Relaxed crystal structures

Na3SbSe3 (P213), relaxed in r2SCAN+rVV10:
{"group": "P2_13", "cell": {"a": 8.924}, "sites": [["Na", "4a", 0.0823, 0.0823, 0.0823], ["Na", "4a", 0.3141, 0.3141, 0.3141], ["Na", "4a", 0.8231, 0.8231, 0.8231], ["Sb", "4a", 0.5367, 0.5367, 0.5367], ["Se", "12b", 0.0014, 0.7394, 0.1137]]}

NaSbSe2 (C2/c), relaxed in r2SCAN+rVV10:
{"group": "C2/c", "cell": {"a": 8.364, "b": 8.517, "c": 7.376, "beta": 126.43}, "sites": [["Na", "4e", 0, 0.614, 0.25], ["Sb", "4e", 0, 0.1496, 0.25], ["Se", "8f", 0.2574, 0.8481, 0.2385]]}

NaSbSe2 (R-3m), relaxed in r2SCAN+rVV10:
{"group": "R-3m", "cell": {"a": 4.102, "c": 20.896}, "sites": [["Na", "3a", 0, 0, 0], ["Sb", "3b", 0, 0, 0.5], ["Se", "6c", 0, 0, 0.2455]]}

NaSrSb (P-62m), relaxed in r2SCAN+rVV10:
{"group": "P-62m", "cell": {"a": 8.21, "c": 4.85}, "sites": [["Na", "3f", 0.2411, 0, 0], ["Sr", "3g", 0.582, 0, 0.5], ["Sb", "2c", "1/3", "2/3", 0], ["Sb", "1b", 0, 0, 0.5]]}

Na2BiSbSe4 (P2/m), relaxed in r2SCAN+rVV10:
{"group": "P2/m", "cell": {"a": 7.166, "b": 4.139, "c": 7.376, "beta": 108.91}, "sites": [["Sb", "1a", 0, 0, 0], ["Bi", "1e", 0.5, 0.5, 0], ["Na", "1f", 0, 0.5, 0.5], ["Na", "1g", 0.5, 0, 0.5], ["Se", "2m", 0.7519, 0, 0.241], ["Se", "2n", 0.2411, 0.5, 0.238]]}

Na2LaSbSe4 (P2/m), relaxed in r2SCAN+rVV10:
{"group": "P2/m", "cell": {"a": 7.344, "b": 4.231, "c": 7.301, "beta": 109.53}, "sites": [["Sb", "1a", 0, 0, 0], ["La", "1e", 0.5, 0.5, 0], ["Na", "1f", 0, 0.5, 0.5], ["Na", "1g", 0.5, 0, 0.5], ["Se", "2m", 0.7573, 0, 0.2411], ["Se", "2n", 0.2366, 0.5, 0.2377]]}

NaSbSe2 (P63/mmc), relaxed in r2SCAN+rVV10:
{"group": "P6_3/mmc", "cell": {"a": 4.076, "c": 14.344}, "sites": [["Sb", "2a", 0, 0, 0], ["Na", "2d", "1/3", "2/3", 0.75], ["Se", "4f", "1/3", "2/3", 0.1157]]}
